Relaxed structures: Rh(001) on PbF2(110) (fluorite structure)

The metal film is strained to fit the substrate, and the learned potential PET-MAD placed it. DFT then relaxed the substrate's upper half and the film's two nearest planes, with the rest of the film rigid.

The interface (24 F, 12 Pb and 40 Rh atoms), relaxed in r2SCAN+rVV10:
76
Lattice="0 5.8907 0 -12.4961 0 0 0 0 25.1912" pbc="T T F"
F -10.414 4.521 5.549
F -6.249 4.521 5.549
F -2.083 4.521 5.549
Pb -12.489 5.89 5.5
Pb -8.324 5.89 5.5
Pb -4.159 5.89 5.5
F -10.414 1.367 5.55
F -6.249 1.367 5.55
F -2.083 1.367 5.55
F -8.331 1.473 7.384
F -4.165 1.473 7.384
F 0 1.473 7.384
Pb -10.413 2.945 7.384
Pb -6.248 2.945 7.384
Pb -2.083 2.945 7.384
F -8.331 4.418 7.384
F -4.165 4.418 7.384
F 0 4.418 7.384
F -6.089 4.51 9.548
Pb -8.312 5.8 9.542
Pb -4.165 0.1 9.556
F -10.407 1.419 9.566
F -1.902 1.462 9.601
F -10.521 4.42 9.593
F -6.354 1.365 9.694
F -2.079 4.468 9.669
Pb -12.486 5.852 9.685
F -4.162 2.523 10.383
F -8.242 3.363 10.368
Pb -10.291 2.897 11.405
Pb -2.095 2.916 11.476
Pb -6.162 3.028 11.451
F -12.402 1.522 11.661
F -12.465 4.378 11.709
F -4.434 4.974 11.746
F -8.615 0.763 11.764
Rh -8.287 0.561 13.85
Rh -12.051 1.697 13.878
Rh -5.773 1.726 13.929
Rh -7.047 4.099 13.94
Rh -0.788 4.125 13.887
Rh -4.504 5.279 13.857
Rh -2.047 0.559 13.96
Rh -9.51 2.934 13.994
Rh -3.297 2.892 13.971
Rh -10.75 5.28 13.969
Rh -1.395 2.342 15.741
Rh -11.421 3.486 15.742
Rh -5.159 3.516 15.739
Rh -2.644 4.682 15.747
Rh -6.415 5.863 15.739
Rh -10.171 1.143 15.761
Rh -3.929 1.115 15.754
Rh -7.652 2.308 15.75
Rh -8.888 4.71 15.762
Rh -0.157 5.863 15.761
Rh -8.281 0.558 17.62
Rh -2.033 0.558 17.62
Rh -12.03 1.736 17.62
Rh -5.782 1.736 17.62
Rh -9.531 2.914 17.62
Rh -3.283 2.914 17.62
Rh -7.032 4.092 17.62
Rh -0.784 4.092 17.62
Rh -10.78 5.27 17.62
Rh -4.532 5.27 17.62
Rh -10.156 1.147 19.514
Rh -3.908 1.147 19.514
Rh -7.657 2.325 19.514
Rh -1.408 2.325 19.514
Rh -11.405 3.503 19.514
Rh -5.157 3.503 19.514
Rh -8.906 4.681 19.514
Rh -2.658 4.681 19.514
Rh -6.407 5.859 19.514
Rh -0.159 5.859 19.514

The substrate's slab alone (24 F and 12 Pb atoms), relaxed in r2SCAN+rVV10:
36
Lattice="0 5.8907 0 -12.4961 0 0 0 0 25.1912" pbc="T T F"
F -10.414 4.521 5.549
F -6.249 4.521 5.549
F -2.083 4.521 5.549
Pb -12.489 5.89 5.5
Pb -8.324 5.89 5.5
Pb -4.159 5.89 5.5
F -10.414 1.367 5.55
F -6.249 1.367 5.55
F -2.083 1.367 5.55
F -8.331 1.473 7.384
F -4.165 1.473 7.384
F 0 1.473 7.384
Pb -10.413 2.945 7.384
Pb -6.248 2.945 7.384
Pb -2.083 2.945 7.384
F -8.331 4.418 7.384
F -4.165 4.418 7.384
F 0 4.418 7.384
Pb -8.33 0.001 9.682
Pb -4.164 0.001 9.682
Pb 0.001 0.001 9.682
F -10.412 1.528 9.676
F -6.247 1.528 9.676
F -2.081 1.528 9.676
F -10.412 4.365 9.675
F -6.247 4.365 9.675
F -2.081 4.365 9.675
F -12.494 1.55 11.473
F -8.329 1.55 11.473
F -4.163 1.55 11.473
Pb -10.411 2.946 11.528
Pb -6.246 2.946 11.528
Pb -2.08 2.946 11.528
F -12.494 4.342 11.472
F -8.329 4.342 11.472
F -4.163 4.342 11.472

The strained film alone (40 Rh atoms), relaxed in r2SCAN+rVV10:
40
Lattice="0 5.8907 0 -12.4961 0 0 0 0 25.1912" pbc="T T F"
Rh -8.323 0.83 13.636
Rh -2.075 0.83 13.636
Rh -12.072 2.008 13.636
Rh -5.824 2.008 13.636
Rh -9.573 3.186 13.636
Rh -3.325 3.186 13.636
Rh -7.074 4.364 13.636
Rh -0.826 4.364 13.636
Rh -10.823 5.542 13.636
Rh -4.575 5.542 13.636
Rh -6.454 0.241 15.435
Rh -0.206 0.241 15.435
Rh -10.203 1.419 15.435
Rh -3.955 1.419 15.435
Rh -7.703 2.598 15.435
Rh -1.455 2.598 15.435
Rh -11.452 3.776 15.435
Rh -5.204 3.776 15.435
Rh -8.953 4.954 15.435
Rh -2.705 4.954 15.435
Rh -8.329 0.831 17.308
Rh -2.081 0.831 17.308
Rh -12.078 2.009 17.308
Rh -5.83 2.009 17.308
Rh -9.579 3.187 17.308
Rh -3.33 3.187 17.308
Rh -7.079 4.365 17.308
Rh -0.831 4.365 17.308
Rh -10.828 5.543 17.308
Rh -4.58 5.543 17.308
Rh -6.455 0.241 19.202
Rh -0.206 0.241 19.202
Rh -10.203 1.419 19.202
Rh -3.955 1.419 19.202
Rh -7.704 2.598 19.202
Rh -1.456 2.598 19.202
Rh -11.453 3.776 19.202
Rh -5.205 3.776 19.202
Rh -8.954 4.954 19.202
Rh -2.706 4.954 19.202
